Relaxed structures from a DFT study of Sn(NMe2)4 adsorbed on α-quartz SiO2(0001) with 9.7 geminal silanols per nm²

They can include metastable forms and reference structures, such as a clean host or a free molecule. Learned potentials proposed many of the starting structures, and made any amorphous part.

A slab (C8H52N4O84Si35Sn), relaxed in r2SCAN+rVV10 with the first 56 atoms held:
184
Lattice="12.8783 0 0 -6.4392 11.153 0 0 0 33" pbc="T T F"
O 4.898 0.035 5
H 0.004 0.703 5.009
O 0.299 1.628 5
H 8.283 2.296 5.009
O 8.578 3.221 5
H 3.683 3.89 5.009
O 3.978 4.815 5
H -0.916 5.483 5.009
O -0.621 6.408 5
H 7.363 7.076 5.009
O 7.658 8.001 5
H 2.764 8.669 5.009
O 3.058 9.595 5
H -1.836 10.263 5.009
H 6.634 0.006 5.192
H 2.035 1.599 5.192
H 10.314 3.192 5.192
H 5.714 4.786 5.192
H 1.115 6.379 5.192
H -3.485 7.972 5.192
H 4.794 9.565 5.192
O 7.541 0.274 5.441
O 2.942 1.867 5.441
O -1.658 3.46 5.441
O 6.621 5.053 5.441
O 2.022 6.647 5.441
O -2.578 8.24 5.441
O 5.701 9.833 5.441
Si 4.106 0.968 6.098
Si -0.493 2.562 6.098
Si 7.786 4.155 6.098
Si 3.187 5.748 6.098
Si -1.413 7.341 6.098
Si 6.866 8.935 6.098
Si 2.267 10.528 6.098
O 9.677 0.513 6.697
O 5.077 2.107 6.697
O 0.478 3.7 6.697
O 8.757 5.293 6.697
O 4.157 6.887 6.697
O -0.442 8.48 6.697
O -5.042 10.073 6.697
O -0.869 1.538 7.291
O 7.41 3.131 7.291
O 2.81 4.724 7.291
O -1.789 6.317 7.291
O 6.49 7.911 7.291
O 1.891 9.504 7.291
O -2.709 11.097 7.291
Si 10.744 0.739 7.89
Si 6.144 2.333 7.89
Si 1.545 3.926 7.89
Si -3.054 5.519 7.89
Si 5.224 7.113 7.89
Si 0.625 8.706 7.89
Si -3.974 10.299 7.89
O 6.598 0.909 8.492
O 2.014 2.503 8.481
O 10.298 4.108 8.507
O 5.711 5.692 8.466
O 1.09 7.279 8.469
O -3.49 8.885 8.491
O 4.776 10.471 8.484
O 10.085 1.582 9.103
O 5.465 3.168 9.091
O 0.87 4.757 9.099
O 9.141 6.361 9.09
O 4.552 7.946 9.098
O -0.057 9.533 9.098
O -4.659 11.133 9.093
Si 1.748 1.475 9.7
Si 10.056 3.071 9.725
Si 5.429 4.665 9.68
Si 0.828 6.255 9.69
Si -3.762 7.851 9.703
Si 4.51 9.441 9.699
Si -0.114 11.026 9.702
O 3.973 4.888 10.335
O 4.877 0.055 10.393
O 0.308 1.689 10.394
O 8.603 3.263 10.414
O -0.623 6.455 10.371
O 7.67 8.079 10.385
O 3.052 9.645 10.366
O 7.473 0.109 10.817
O 2.898 1.708 10.808
O -1.671 3.316 10.838
O 6.577 4.899 10.795
O 1.976 6.52 10.794
O -2.62 8.07 10.828
O 5.648 9.684 10.824
Si 3.277 5.833 11.448
Si 4.176 1.019 11.493
Si -0.367 2.638 11.521
Si 7.86 4.219 11.486
Si -1.324 7.384 11.492
Si 6.952 9.014 11.491
Si 2.339 10.588 11.467
O 4.359 6.939 11.921
O 9.843 0.542 11.957
O 5.27 2.105 11.958
O 8.922 5.325 11.989
O -0.247 8.468 12.006
O -4.876 10.123 12.017
O 0.712 3.698 12.059
O 3.723 0.214 12.823
O -0.864 1.781 12.807
O 7.378 3.429 12.811
O 2.862 5.027 12.768
O -1.765 6.532 12.797
O 6.503 8.169 12.798
O 1.907 9.767 12.793
Si 10.753 0.881 13.249
Si 5.236 7.262 13.243
Si 6.124 2.509 13.274
Si 1.693 4.037 13.341
Si -3.029 5.643 13.276
Si 0.67 8.846 13.287
Si -3.902 10.376 13.295
O -3.069 9.091 13.824
O 6.902 1.27 13.986
O -2.316 4.381 13.992
O 5.94 6.005 13.977
O 1.42 7.617 14.023
O 5.028 10.767 13.969
H 6.513 0.383 14.108
O 2.401 2.865 14.115
H 10.148 3.508 14.141
H -0.229 4.889 14.137
H 5.515 5.134 14.126
H 1.065 6.706 14.142
H -3.502 8.258 14.101
H 4.617 9.884 14.091
H 8.864 1.583 14.235
H 4.157 3.193 14.181
O 5.141 3.369 14.248
H 3.338 7.958 14.218
O 4.294 8.161 14.243
H -5.802 11.024 14.223
O 9.823 1.757 14.28
O 0.72 5.016 14.289
H 7.983 6.379 14.263
O 8.942 6.54 14.308
H -1.214 9.556 14.255
O -0.258 9.75 14.291
O -4.863 10.986 14.478
H 6.787 8.757 15.321
H 1.726 2.19 15.368
H 4.061 1.385 15.529
H -0.472 2.989 15.632
H -0.541 1.212 15.676
H 5.505 0.442 15.923
C -0.187 2.1 16.198
H -4.585 8.488 16.211
C 4.555 0.811 16.315
N 1.285 2.054 16.345
C 7.219 8.643 16.323
H 4.984 10.196 16.47
H 1.373 4.13 16.634
N -2.706 10.827 16.705
H 6.791 7.736 16.768
H 4.805 1.494 17.145
C 1.751 3.228 17.116
H 2.84 3.257 17.098
Sn 1.831 0.134 17.229
H -0.654 2.141 17.184
H -1.13 9.55 17.193
N 6.952 9.775 17.192
C 5.533 10.006 17.401
C -2.025 9.97 17.666
H 5.086 9.121 17.872
H -2.666 9.137 17.964
H 1.393 3.165 18.143
H 5.372 10.855 18.07
H -1.702 10.496 18.579
H 3.404 1.996 18.986
N 1.737 0.715 19.188
H 6.785 10.388 19.744
C 2.856 1.445 19.751
C -5.331 11.025 20.188
H 3.576 0.781 20.257
H 2.512 2.175 20.499
H -4.605 10.369 20.694
H 0.632 0.488 20.963

A slab (C8H52N4O84Si35Sn), relaxed in r2SCAN+rVV10 with the first 56 atoms held:
184
Lattice="12.8783 0 0 -6.4392 11.153 0 0 0 33" pbc="T T F"
O 4.898 0.035 5
H 0.004 0.703 5.009
O 0.299 1.628 5
H 8.283 2.296 5.009
O 8.578 3.221 5
H 3.683 3.89 5.009
O 3.978 4.815 5
H -0.916 5.483 5.009
O -0.621 6.408 5
H 7.363 7.076 5.009
O 7.658 8.001 5
H 2.764 8.669 5.009
O 3.058 9.595 5
H -1.836 10.263 5.009
H 6.634 0.006 5.192
H 2.035 1.599 5.192
H 10.314 3.192 5.192
H 5.714 4.786 5.192
H 1.115 6.379 5.192
H -3.485 7.972 5.192
H 4.794 9.565 5.192
O 7.541 0.274 5.441
O 2.942 1.867 5.441
O -1.658 3.46 5.441
O 6.621 5.053 5.441
O 2.022 6.647 5.441
O -2.578 8.24 5.441
O 5.701 9.833 5.441
Si 4.106 0.968 6.098
Si -0.493 2.562 6.098
Si 7.786 4.155 6.098
Si 3.187 5.748 6.098
Si -1.413 7.341 6.098
Si 6.866 8.935 6.098
Si 2.267 10.528 6.098
O 9.677 0.513 6.697
O 5.077 2.107 6.697
O 0.478 3.7 6.697
O 8.757 5.293 6.697
O 4.157 6.887 6.697
O -0.442 8.48 6.697
O -5.042 10.073 6.697
O -0.869 1.538 7.291
O 7.41 3.131 7.291
O 2.81 4.724 7.291
O -1.789 6.317 7.291
O 6.49 7.911 7.291
O 1.891 9.504 7.291
O -2.709 11.097 7.291
Si 10.744 0.739 7.89
Si 6.144 2.333 7.89
Si 1.545 3.926 7.89
Si -3.054 5.519 7.89
Si 5.224 7.113 7.89
Si 0.625 8.706 7.89
Si -3.974 10.299 7.89
O 6.612 0.913 8.486
O 2.021 2.513 8.496
O 10.315 4.099 8.474
O 5.725 5.695 8.471
O 1.09 7.29 8.498
O -3.504 8.884 8.502
O 4.77 10.467 8.478
O 1.787 -0.001 9.095
O 10.07 1.573 9.096
O 5.459 3.162 9.091
O 0.859 4.76 9.092
O 9.142 6.346 9.092
O 4.541 7.939 9.095
O -0.06 9.549 9.093
Si 1.756 1.49 9.719
Si 10.021 3.073 9.686
Si 5.413 4.662 9.674
Si 0.804 6.249 9.703
Si -3.787 7.836 9.7
Si 4.496 9.435 9.689
Si -0.095 11.042 9.705
O 8.552 3.299 10.315
O 3.937 4.895 10.276
O 7.616 8.02 10.335
O 4.916 0.122 10.423
O 0.324 1.739 10.43
O -0.66 6.445 10.357
O 3.042 9.629 10.364
O 7.499 0.126 10.812
O 2.905 1.726 10.835
O -1.742 3.304 10.833
O 6.514 4.869 10.839
O 1.932 6.479 10.841
O -2.664 8.055 10.843
O 5.639 9.678 10.806
Si 3.252 5.774 11.444
Si 6.932 8.967 11.45
Si 4.189 1.05 11.536
Si -0.432 2.67 11.524
Si 7.844 4.199 11.457
Si -1.369 7.348 11.496
Si 2.342 10.572 11.474
O -4.837 10.032 11.931
O 9.864 0.497 11.983
O 8.877 5.326 11.961
O 4.322 6.867 11.962
O -0.292 8.44 12.004
O 5.225 2.139 12.113
O 0.562 3.815 12.067
O 7.466 3.309 12.749
O 2.863 4.864 12.71
O 3.703 0.184 12.814
O -0.886 1.8 12.815
O -1.813 6.497 12.794
O 6.475 8.156 12.77
O 1.871 9.742 12.78
Si 5.234 7.231 13.247
Si -3.97 10.392 13.25
Si 10.764 0.86 13.279
Si 1.581 4.079 13.309
Si -3.101 5.64 13.277
Si 0.642 8.81 13.272
Si 6.212 2.484 13.357
H 1.72 1.861 13.945
O 2.15 2.733 14.002
O 5.993 6.011 13.98
O 1.413 7.587 13.99
O -3.222 9.17 13.998
O 5.092 10.759 13.97
H 6.514 0.296 14.129
O 6.905 1.191 14.063
H 9.953 3.485 14.135
O -2.519 4.364 14.052
H -3.617 8.28 14.142
H 4.681 9.883 14.127
O 1.463 0.088 14.228
H 5.623 5.121 14.192
H 7.916 6.429 14.227
O 8.873 6.618 14.242
H 1.068 6.683 14.192
H 3.341 7.947 14.194
O 4.298 8.14 14.245
H -1.244 9.521 14.24
H -5.928 11.026 14.157
H 8.851 1.461 14.275
O 9.802 1.674 14.322
O -0.287 9.705 14.288
O 5.479 3.443 14.434
O 0.88 5.023 14.431
H 4.948 3.08 15.231
H 0.846 4.592 15.358
H 2.958 1.2 15.653
H 4.615 0.608 15.783
H 0.929 1.86 15.954
H -0.665 2.592 16.158
C 3.821 1.154 16.306
H 3.111 7.714 16.439
H 1.721 6.645 16.543
C 0.324 2.473 16.615
N 4.306 2.501 16.626
H 5.262 6.952 16.574
N 0.923 3.801 16.806
H 5.651 5.254 16.792
N 3.596 5.714 16.767
H 6.275 1.873 16.946
C 2.704 6.848 16.968
C 4.972 6.045 17.115
H 3.564 0.572 17.201
Sn 2.941 3.887 17.351
H -0.891 4.681 17.381
C 5.485 2.39 17.5
H 0.192 1.939 17.566
H 5.855 3.373 17.789
C 0.117 4.541 17.787
H 0.54 5.527 17.984
H 2.58 7.144 18.023
H 5.131 6.229 18.19
H 5.276 1.825 18.416
H 0.027 4.008 18.743
H 2.889 1.616 19.325
N 3.12 3.704 19.378
H 3.216 5.767 19.737
C 2.703 2.461 19.993
C 2.886 4.851 20.229
H 1.634 2.444 20.265
H 1.828 4.979 20.514
H 3.273 2.28 20.915
H 3.461 4.753 21.161

A slab (C8H52N4O84Si35Sn), relaxed in r2SCAN+rVV10 with the first 56 atoms held:
184
Lattice="12.8783 0 0 -6.4392 11.153 0 0 0 33" pbc="T T F"
O 4.898 0.035 5
H 0.004 0.703 5.009
O 0.299 1.628 5
H 8.283 2.296 5.009
O 8.578 3.221 5
H 3.683 3.89 5.009
O 3.978 4.815 5
H -0.916 5.483 5.009
O -0.621 6.408 5
H 7.363 7.076 5.009
O 7.658 8.001 5
H 2.764 8.669 5.009
O 3.058 9.595 5
H -1.836 10.263 5.009
H 6.634 0.006 5.192
H 2.035 1.599 5.192
H 10.314 3.192 5.192
H 5.714 4.786 5.192
H 1.115 6.379 5.192
H -3.485 7.972 5.192
H 4.794 9.565 5.192
O 7.541 0.274 5.441
O 2.942 1.867 5.441
O -1.658 3.46 5.441
O 6.621 5.053 5.441
O 2.022 6.647 5.441
O -2.578 8.24 5.441
O 5.701 9.833 5.441
Si 4.106 0.968 6.098
Si -0.493 2.562 6.098
Si 7.786 4.155 6.098
Si 3.187 5.748 6.098
Si -1.413 7.341 6.098
Si 6.866 8.935 6.098
Si 2.267 10.528 6.098
O 9.677 0.513 6.697
O 5.077 2.107 6.697
O 0.478 3.7 6.697
O 8.757 5.293 6.697
O 4.157 6.887 6.697
O -0.442 8.48 6.697
O -5.042 10.073 6.697
O -0.869 1.538 7.291
O 7.41 3.131 7.291
O 2.81 4.724 7.291
O -1.789 6.317 7.291
O 6.49 7.911 7.291
O 1.891 9.504 7.291
O -2.709 11.097 7.291
Si 10.744 0.739 7.89
Si 6.144 2.333 7.89
Si 1.545 3.926 7.89
Si -3.054 5.519 7.89
Si 5.224 7.113 7.89
Si 0.625 8.706 7.89
Si -3.974 10.299 7.89
O 6.638 0.923 8.496
O 2.013 2.499 8.474
O 10.296 4.096 8.481
O 5.705 5.704 8.502
O 1.095 7.28 8.471
O -3.498 8.881 8.491
O 4.771 10.475 8.49
O 10.066 1.571 9.1
O 5.455 3.172 9.084
O 0.872 4.755 9.097
O 9.145 6.346 9.095
O 4.532 7.968 9.092
O -0.022 9.548 9.108
O -4.686 11.122 9.079
Si 1.699 1.464 9.673
Si 10.011 3.068 9.694
Si 5.42 4.659 9.702
Si 0.821 6.252 9.686
Si -3.778 7.839 9.693
Si 4.514 9.46 9.722
Si -0.064 11.044 9.712
O 4.899 0.093 10.344
O 0.24 1.687 10.322
O 8.548 3.269 10.346
O 3.954 4.872 10.348
O -0.644 6.444 10.336
O 7.644 8.025 10.36
O 3.114 9.741 10.482
O 2.823 1.665 10.814
O -1.745 3.31 10.833
O 6.547 4.874 10.844
O 1.957 6.505 10.81
O -2.645 8.064 10.825
O 5.688 9.688 10.809
O 7.498 0.139 10.855
Si 4.156 1.024 11.436
Si -0.441 2.608 11.467
Si 7.84 4.16 11.494
Si 3.258 5.814 11.461
Si -1.345 7.364 11.463
Si 6.966 8.98 11.473
Si 2.349 10.65 11.592
O 5.163 2.188 11.899
O 0.648 3.702 11.948
O 8.909 5.234 12.041
O 4.344 6.895 11.965
O -0.269 8.453 11.961
O -4.81 10.046 11.965
O 9.765 0.601 12.245
O 3.779 0.178 12.766
O -0.849 1.767 12.772
O 7.381 3.275 12.766
O 2.805 4.983 12.77
O -1.776 6.509 12.764
O 6.508 8.155 12.787
O 1.841 9.752 12.841
Si 6.059 2.466 13.218
Si 1.562 4.06 13.235
Si -3.017 5.615 13.293
Si 5.261 7.239 13.257
Si 0.612 8.802 13.274
Si -3.902 10.415 13.253
Si 10.815 0.924 13.464
O 6.592 1.13 13.948
O 2.326 2.81 13.927
H 6.129 0.274 13.997
O -2.27 4.39 14.035
O 5.992 5.993 13.978
O 1.375 7.561 13.979
O -3.158 9.167 13.971
O 5.176 10.755 14.004
H 1.927 1.939 14.122
H 5.578 5.117 14.137
H 0.98 6.679 14.144
H -3.562 8.29 14.143
H 4.78 9.868 14.101
H 4.215 3.239 14.205
O 5.173 3.427 14.207
H 3.374 7.954 14.222
H -1.323 9.399 14.244
O 1.613 0.152 14.261
H 10.26 3.496 14.262
H -0.301 4.739 14.295
O 0.648 4.959 14.253
H 8.015 6.388 14.296
O 8.97 6.577 14.281
O 4.329 8.137 14.263
O -0.372 9.627 14.292
H -5.783 11.11 14.251
O 10.141 1.764 14.654
H -0.278 2.226 15.072
H 8.087 4.325 15.232
H 8.009 0.59 15.25
H 3.251 10.066 15.53
H 7.265 2.827 15.665
H 1.651 9.399 15.934
C 0.085 2.282 16.098
C 7.706 3.732 16.078
N 8.292 0.343 16.2
H 0.758 3.146 16.162
C 2.41 10.131 16.216
H 0.692 1.386 16.302
H 6.893 4.314 16.535
H -0.091 10.85 16.706
Sn 9.938 1.815 16.799
H 9.842 5.219 16.887
N -1.006 2.439 17.021
C 7.103 0.398 17.071
H 6.694 1.406 17.085
N 8.71 3.409 17.06
H 2.756 9.918 17.227
C 9.316 4.6 17.63
H 7.407 0.121 18.078
H 8.538 5.223 18.09
H 5.059 10.796 18.231
C -0.51 2.612 18.37
H 0.038 3.563 18.445
H 10.032 4.335 18.41
N 9.819 0.841 18.623
H 0.183 1.812 18.673
H -1.324 2.636 19.095
C 4.405 11.081 19.06
H 8.333 2.12 19.357
H 3.971 10.155 19.473
C 9.057 1.388 19.72
H 11.486 0.353 19.85
H 8.506 0.602 20.262
H 9.698 1.892 20.466

A slab (C8H52N4O84Si35Sn), relaxed in r2SCAN+rVV10 with the first 56 atoms held:
184
Lattice="12.8783 0 0 -6.4392 11.153 0 0 0 33" pbc="T T F"
O 4.898 0.035 5
H 0.004 0.703 5.009
O 0.299 1.628 5
H 8.283 2.296 5.009
O 8.578 3.221 5
H 3.683 3.89 5.009
O 3.978 4.815 5
H -0.916 5.483 5.009
O -0.621 6.408 5
H 7.363 7.076 5.009
O 7.658 8.001 5
H 2.764 8.669 5.009
O 3.058 9.595 5
H -1.836 10.263 5.009
H 6.634 0.006 5.192
H 2.035 1.599 5.192
H 10.314 3.192 5.192
H 5.714 4.786 5.192
H 1.115 6.379 5.192
H -3.485 7.972 5.192
H 4.794 9.565 5.192
O 7.541 0.274 5.441
O 2.942 1.867 5.441
O -1.658 3.46 5.441
O 6.621 5.053 5.441
O 2.022 6.647 5.441
O -2.578 8.24 5.441
O 5.701 9.833 5.441
Si 4.106 0.968 6.098
Si -0.493 2.562 6.098
Si 7.786 4.155 6.098
Si 3.187 5.748 6.098
Si -1.413 7.341 6.098
Si 6.866 8.935 6.098
Si 2.267 10.528 6.098
O 9.677 0.513 6.697
O 5.077 2.107 6.697
O 0.478 3.7 6.697
O 8.757 5.293 6.697
O 4.157 6.887 6.697
O -0.442 8.48 6.697
O -5.042 10.073 6.697
O -0.869 1.538 7.291
O 7.41 3.131 7.291
O 2.81 4.724 7.291
O -1.789 6.317 7.291
O 6.49 7.911 7.291
O 1.891 9.504 7.291
O -2.709 11.097 7.291
Si 10.744 0.739 7.89
Si 6.144 2.333 7.89
Si 1.545 3.926 7.89
Si -3.054 5.519 7.89
Si 5.224 7.113 7.89
Si 0.625 8.706 7.89
Si -3.974 10.299 7.89
O 6.602 0.911 8.488
O 2.021 2.51 8.492
O 10.307 4.096 8.471
O 5.698 5.694 8.49
O 1.106 7.297 8.505
O -3.5 8.878 8.482
O 4.781 10.469 8.471
O 10.054 1.565 9.09
O 5.466 3.165 9.097
O 0.866 4.765 9.089
O 9.147 6.351 9.097
O 4.548 7.946 9.098
O -0.066 9.549 9.092
O -4.643 11.138 9.099
Si 1.754 1.48 9.709
Si 10.011 3.064 9.678
Si 5.415 4.658 9.698
Si 0.829 6.252 9.708
Si -3.768 7.848 9.696
Si 4.51 9.444 9.688
Si -0.108 11.041 9.708
O 8.544 3.288 10.311
O 4.905 0.119 10.432
O 0.293 1.689 10.371
O 3.954 4.857 10.354
O -0.632 6.453 10.364
O 7.657 8.058 10.368
O 3.059 9.656 10.364
O 7.49 0.127 10.811
O 2.888 1.724 10.836
O -1.749 3.283 10.82
O 6.539 4.886 10.84
O 1.961 6.471 10.845
O -2.622 8.083 10.813
O 5.653 9.694 10.802
Si 4.17 1.048 11.544
Si -0.431 2.626 11.473
Si 7.853 4.191 11.459
Si 3.252 5.757 11.498
Si -1.332 7.388 11.481
Si 6.949 9.01 11.469
Si 2.352 10.604 11.465
O 0.592 3.773 11.948
O 9.85 0.555 11.971
O 8.92 5.289 11.97
O 4.33 6.835 12.028
O -0.237 8.457 11.99
O -4.856 10.101 11.975
O 5.211 2.147 12.1
O 3.694 0.206 12.837
O -0.865 1.792 12.791
O 7.457 3.313 12.751
O 2.8 4.881 12.78
O -1.791 6.539 12.78
O 6.481 8.181 12.773
O 1.912 9.778 12.784
Si 10.767 0.884 13.265
Si 1.471 4.097 13.274
Si -3.049 5.643 13.26
Si 5.265 7.247 13.284
Si 0.674 8.859 13.268
Si -3.921 10.342 13.284
Si 6.183 2.505 13.351
O -3.042 9.07 13.797
O -2.307 4.401 13.989
O 6.054 6.045 14.023
O 1.424 7.64 14.023
O 5.042 10.773 13.975
O 6.865 1.236 14.096
O 1.907 2.81 14.117
H 10.175 3.519 14.146
H 5.725 5.116 14.144
H 1.015 6.75 14.132
H -3.474 8.248 14.103
H 4.639 9.898 14.14
H 6.485 0.335 14.156
H -0.382 4.968 14.163
O 0.576 5.142 14.186
H 7.951 6.385 14.238
H 3.368 7.953 14.246
H -1.232 9.546 14.179
H 8.897 1.582 14.288
O 9.852 1.773 14.298
O 8.916 6.532 14.285
O 4.326 8.131 14.298
O -0.279 9.755 14.253
H -5.798 10.992 14.285
O 5.447 3.524 14.366
O -4.859 10.865 14.495
H 1.447 2.632 14.999
H 4.838 3.354 15.171
H -2.435 10.801 15.67
H 2.709 4.932 15.753
H 4.331 5.617 15.921
H 5.029 1.039 16.065
H 12.113 1.303 16.181
H -0.785 3.702 16.321
C 3.58 4.987 16.407
C 4.524 0.167 16.484
H 0.703 0.398 16.563
N 0.908 2.5 16.607
N 4.134 3.642 16.63
C 0.12 1.278 16.826
H 0.652 4.592 16.822
H -1.141 10.643 16.866
C 0.097 3.666 16.97
H 6.09 4.333 16.977
H 3.292 5.488 17.342
H -4.104 10.016 17.343
Sn 2.762 2.359 17.536
C 5.326 3.737 17.487
N 3.624 0.548 17.555
H 5.738 2.742 17.673
H -0.229 1.189 17.864
H -0.26 3.618 18.008
C -3.534 10.566 18.105
H 5.115 4.213 18.454
H -2.822 9.863 18.557
H -4.226 10.886 18.888
H 1.465 4.591 19.181
N 2.537 2.805 19.508
C 2.111 4.126 19.927
H 3.821 1.25 20.1
H 2.959 4.807 20.11
C 3.439 2.202 20.471
H 4.304 2.846 20.7
H 1.541 4.064 20.864
H 2.912 2.016 21.417

A slab (C8H52N4O84Si35Sn), relaxed in r2SCAN+rVV10 with the first 56 atoms held:
184
Lattice="12.8783 0 0 -6.4392 11.153 0 0 0 33" pbc="T T F"
O 4.898 0.035 5
H 0.004 0.703 5.009
O 0.299 1.628 5
H 8.283 2.296 5.009
O 8.578 3.221 5
H 3.683 3.89 5.009
O 3.978 4.815 5
H -0.916 5.483 5.009
O -0.621 6.408 5
H 7.363 7.076 5.009
O 7.658 8.001 5
H 2.764 8.669 5.009
O 3.058 9.595 5
H -1.836 10.263 5.009
H 6.634 0.006 5.192
H 2.035 1.599 5.192
H 10.314 3.192 5.192
H 5.714 4.786 5.192
H 1.115 6.379 5.192
H -3.485 7.972 5.192
H 4.794 9.565 5.192
O 7.541 0.274 5.441
O 2.942 1.867 5.441
O -1.658 3.46 5.441
O 6.621 5.053 5.441
O 2.022 6.647 5.441
O -2.578 8.24 5.441
O 5.701 9.833 5.441
Si 4.106 0.968 6.098
Si -0.493 2.562 6.098
Si 7.786 4.155 6.098
Si 3.187 5.748 6.098
Si -1.413 7.341 6.098
Si 6.866 8.935 6.098
Si 2.267 10.528 6.098
O 9.677 0.513 6.697
O 5.077 2.107 6.697
O 0.478 3.7 6.697
O 8.757 5.293 6.697
O 4.157 6.887 6.697
O -0.442 8.48 6.697
O -5.042 10.073 6.697
O -0.869 1.538 7.291
O 7.41 3.131 7.291
O 2.81 4.724 7.291
O -1.789 6.317 7.291
O 6.49 7.911 7.291
O 1.891 9.504 7.291
O -2.709 11.097 7.291
Si 10.744 0.739 7.89
Si 6.144 2.333 7.89
Si 1.545 3.926 7.89
Si -3.054 5.519 7.89
Si 5.224 7.113 7.89
Si 0.625 8.706 7.89
Si -3.974 10.299 7.89
O 6.651 0.91 8.451
O 2.011 2.507 8.497
O 10.298 4.111 8.509
O 5.689 5.685 8.472
O 1.096 7.287 8.489
O -3.508 8.882 8.493
O 4.79 10.48 8.496
O 10.062 1.581 9.089
O 5.467 3.155 9.098
O 0.858 4.758 9.091
O 9.133 6.371 9.091
O 4.568 7.955 9.104
O -0.074 9.531 9.082
O -4.658 11.132 9.096
Si -0.116 11.034 9.65
Si 1.722 1.472 9.705
Si 10.026 3.066 9.714
Si 5.412 4.656 9.685
Si 0.819 6.249 9.696
Si -3.775 7.861 9.716
Si 4.523 9.45 9.713
O 4.846 0.127 10.24
O 3.948 4.846 10.336
O 0.267 1.671 10.374
O 8.563 3.273 10.377
O -0.635 6.449 10.371
O 3.055 9.661 10.361
O 7.688 8.12 10.452
O 7.422 0.083 10.814
O 2.846 1.694 10.849
O -1.72 3.292 10.847
O 6.552 4.905 10.804
O 1.955 6.478 10.82
O -2.616 8.092 10.821
O 5.651 9.695 10.851
Si 4.183 1.003 11.42
Si -0.427 2.587 11.517
Si 7.845 4.218 11.473
Si 3.249 5.769 11.466
Si -1.33 7.392 11.483
Si 2.31 10.592 11.452
Si 6.937 9.03 11.568
O 9.755 0.6 11.93
O 5.254 2.098 11.925
O 8.918 5.31 11.982
O 4.334 6.859 11.951
O -0.253 8.476 11.991
O 0.646 3.658 12.052
O -4.928 10.127 12.184
O 3.842 0.069 12.687
O -0.913 1.721 12.795
O 7.372 3.405 12.789
O 2.82 4.93 12.77
O -1.791 6.565 12.797
O 6.442 8.149 12.829
O 1.906 9.752 12.778
Si 10.655 0.889 13.246
Si 6.119 2.483 13.237
Si 1.609 3.991 13.332
Si -3.049 5.665 13.272
Si 5.195 7.224 13.274
Si 0.669 8.836 13.271
Si -3.858 10.457 13.364
O 6.878 1.251 13.972
O -2.334 4.421 14.014
O 5.94 5.986 14.008
O 1.404 7.583 13.986
O 4.766 10.744 14.005
H 6.489 0.37 14.137
O 2.262 2.785 14.126
H 10.137 3.532 14.123
H 1.021 6.688 14.123
O -3.176 9.165 14.067
H 4.361 9.862 14.092
H 2.046 1.266 14.245
H 8.812 1.676 14.232
O 9.768 1.866 14.229
H 4.18 3.173 14.165
O 5.146 3.358 14.217
H -0.287 4.846 14.174
H 5.528 5.11 14.151
H 7.945 6.393 14.244
H 3.254 7.849 14.206
H -3.59 8.282 14.16
O 0.669 4.978 14.292
O 8.901 6.575 14.273
O 4.205 8.072 14.262
H -1.202 9.529 14.267
O -0.248 9.728 14.296
O 1.954 0.282 14.5
H 6.628 9.91 15.213
H 4.468 0.746 15.295
H -0.483 1.11 15.521
H 1.547 2.397 15.594
H -0.78 2.861 15.688
H 7.547 8.484 15.761
C 6.766 9.21 16.032
C -0.381 1.971 16.178
H 5.829 8.656 16.153
C 4.55 1.139 16.318
H 4.138 2.149 16.316
H -2.116 9.546 16.445
N 1.052 2.175 16.495
H 5.616 1.217 16.56
H 0.865 4.234 16.872
H -0.937 1.788 17.098
N 3.891 0.316 17.313
N 7.061 9.902 17.276
Sn 1.865 0.341 17.389
C 1.251 3.346 17.375
C -1.994 10.119 17.374
H 2.315 3.479 17.57
H -0.921 10.187 17.583
H 7.961 8.169 18.147
H -2.458 9.558 18.19
H 0.734 3.191 18.32
C 7.216 8.948 18.37
H 6.257 8.442 18.54
H 12.41 0.252 19.292
N 1.547 0.832 19.328
H -5.373 9.45 19.293
H 3.488 1.548 19.626
C 0.226 0.824 19.912
H -0.188 1.839 20.041
C 2.509 1.577 20.107
H 2.218 2.633 20.24
H 0.24 0.361 20.91
H 2.612 1.146 21.113
